Relaxed structures: K2BaTa3O9

In K2BaTa3O9, one Ta atom in 6 (site 2 of 2) was replaced by Zr, Nb or W. All runs used one cell of 30 atoms, in which the atoms and the lattice relaxed.

Zr substituting for Ta (site 2 of 2) in K2BaTa3O9 (P-3m1), 1 in 6, relaxed in r2SCAN:
30
Lattice="5.7248 0 0 -2.8624 4.9578 0 0 0 14.0324" pbc="T T T"
Ta 2.862 1.653 1.18
O 1.426 0.823 2.275
O 4.298 0.823 2.275
K 0 3.305 2.344
O 2.862 3.311 2.275
Ta 0 0 3.497
O 0 1.592 4.633
K 2.862 1.653 4.649
O -1.484 4.162 4.633
O 1.484 4.162 4.633
Zr 0 3.305 5.815
Ba 0 0 7.024
O 2.862 0.044 7.087
O 1.469 2.457 7.087
O 4.256 2.457 7.087
Ta 2.862 1.653 8.23
O 1.414 0.816 9.386
O 4.311 0.816 9.386
K 0 3.305 9.385
O 2.862 3.325 9.386
Ta 0 0 10.534
O 0 1.642 11.723
K 2.862 1.653 11.679
O -1.44 4.137 11.723
O 1.44 4.137 11.723
Ta 0 3.305 12.831
Ba 0 0 14.025
O 2.862 0 14.016
O -1.431 2.479 14.016
O 1.431 2.479 14.016

Zr substituting for Ta (site 2 of 2) in K2BaTa3O9 (P-3m1), 1 in 6, relaxed in PBEsol:
30
Lattice="5.7085 0 0 -2.8543 4.9437 0 0 0 13.9904" pbc="T T T"
Ta 2.854 1.648 1.174
O 1.419 0.819 2.266
O 4.289 0.819 2.266
K 0 3.296 2.342
O 2.854 3.305 2.266
Ta 0 0 3.486
O 0 1.589 4.624
K 2.854 1.648 4.639
O -1.478 4.149 4.624
O 1.478 4.149 4.624
Zr 0 3.296 5.8
Ba 0 0 7
O 2.854 0.04 7.063
O 1.462 2.452 7.063
O 4.247 2.452 7.063
Ta 2.854 1.648 8.203
O 1.409 0.814 9.355
O 4.299 0.814 9.355
K 0 3.296 9.352
O 2.854 3.317 9.355
Ta 0 0 10.502
K 2.854 1.648 11.643
O 0 1.636 11.69
O -1.438 4.126 11.69
O 1.438 4.126 11.69
Ta 0 3.296 12.796
Ba 0 0 13.984
O 2.854 0.001 13.974
O 1.428 2.472 13.974
O 4.281 2.472 13.974

Nb substituting for Ta (site 2 of 2) in K2BaTa3O9 (P-3m1), 1 in 6, relaxed in r2SCAN:
30
Lattice="5.6952 0 0 -2.8476 4.9322 0 0 0 13.9674" pbc="T T T"
Ba 0 0 0.002
Ta 2.848 1.644 1.208
O 1.421 0.82 2.295
O 4.275 0.82 2.295
O 2.848 3.292 2.295
K 0 3.288 2.36
Ta 0 0 3.518
K 2.848 1.644 4.642
O 0 1.621 4.652
O -1.444 4.122 4.652
O 1.444 4.122 4.652
Nb 0 3.288 5.797
Ba 0 0 6.974
O 2.848 0.014 7.002
O 1.436 2.459 7.002
O 4.26 2.459 7.002
Ta 2.848 1.644 8.152
O 1.407 0.813 9.316
O 4.288 0.813 9.316
K 0 3.288 9.324
O 2.848 3.307 9.316
Ta 0 0 10.456
K 2.848 1.644 11.616
O 0 1.635 11.662
O -1.431 4.115 11.662
O 1.431 4.115 11.662
Ta 0 3.288 12.773
O -1.422 2.467 13.959
O 1.422 2.467 13.959
O 0 4.93 13.959

Nb substituting for Ta (site 2 of 2) in K2BaTa3O9 (P-3m1), 1 in 6, relaxed in PBEsol:
30
Lattice="5.6784 0 0 -2.8392 4.9176 0 0 0 13.9237" pbc="T T T"
Ba 0 0 0.003
Ta 2.839 1.639 1.199
O 1.413 0.816 2.29
O 4.266 0.816 2.29
O 2.839 3.286 2.29
K 0 3.278 2.354
Ta 0 0 3.503
O 0 1.619 4.645
K 2.839 1.639 4.628
O -1.437 4.108 4.645
O 1.437 4.108 4.645
Nb 0 3.278 5.781
Ba 0 0 6.952
O 2.839 0.009 6.975
O 1.428 2.454 6.975
O 4.251 2.454 6.975
Ta 2.839 1.639 8.128
O 1.404 0.811 9.279
O 4.274 0.811 9.279
K 0 3.278 9.293
O 2.839 3.296 9.279
Ta 0 0 10.426
O 0 1.628 11.626
K 2.839 1.639 11.579
O -1.43 4.104 11.626
O 1.43 4.104 11.626
Ta 0 3.278 12.736
O -1.418 2.46 13.918
O 1.418 2.46 13.918
O 0 4.916 13.918

W substituting for Ta (site 2 of 2) in K2BaTa3O9 (P-3m1), 1 in 6, relaxed in r2SCAN:
30
Lattice="5.6771 0 0 -2.8386 4.9165 0 0 0 13.9276" pbc="T T T"
Ba 0 0 0.011
Ta 2.839 1.639 1.22
O 1.416 0.817 2.309
O 4.261 0.817 2.309
O 2.839 3.282 2.309
K 0 3.278 2.364
Ta 0 0 3.533
K 2.839 1.639 4.628
O 0 1.64 4.664
O -1.418 4.097 4.664
O 1.418 4.097 4.664
W 0 3.278 5.784
Ba 0 0 6.952
O -1.414 2.461 6.951
O 1.414 2.461 6.951
O 0 4.91 6.951
Ta 2.839 1.639 8.102
O 1.405 0.811 9.27
O 4.273 0.811 9.27
K 0 3.278 9.292
O 2.839 3.295 9.27
Ta 0 0 10.415
O 0 1.63 11.623
K 2.839 1.639 11.576
O -1.427 4.102 11.623
O 1.427 4.102 11.623
Ta 0 3.278 12.738
O -1.417 2.459 13.926
O 1.417 2.459 13.926
O 0 4.914 13.926

W substituting for Ta (site 2 of 2) in K2BaTa3O9 (P-3m1), 1 in 6, relaxed in PBEsol:
30
Lattice="5.6612 0 0 -2.8306 4.9027 0 0 0 13.885" pbc="T T T"
Ba 0 0 0.01
O -1.414 2.452 0.001
O 1.414 2.452 0.001
O 0 4.901 0.001
Ta 2.831 1.634 1.21
O 1.408 0.813 2.306
O 4.253 0.813 2.306
O 2.831 3.277 2.306
K 0 3.268 2.355
Ta 0 0 3.516
K 2.831 1.634 4.614
O 0 1.638 4.657
O -1.412 4.084 4.657
O 1.412 4.084 4.657
W 0 3.268 5.769
Ba 0 0 6.935
O -1.406 2.457 6.923
O 1.406 2.457 6.923
O 0 4.892 6.923
Ta 2.831 1.634 8.08
O 1.402 0.809 9.232
O 4.259 0.809 9.232
O 2.831 3.284 9.232
K 0 3.268 9.267
Ta 0 0 10.387
K 2.831 1.634 11.54
O 0 1.622 11.587
O -1.426 4.092 11.587
O 1.426 4.092 11.587
Ta 0 3.268 12.703
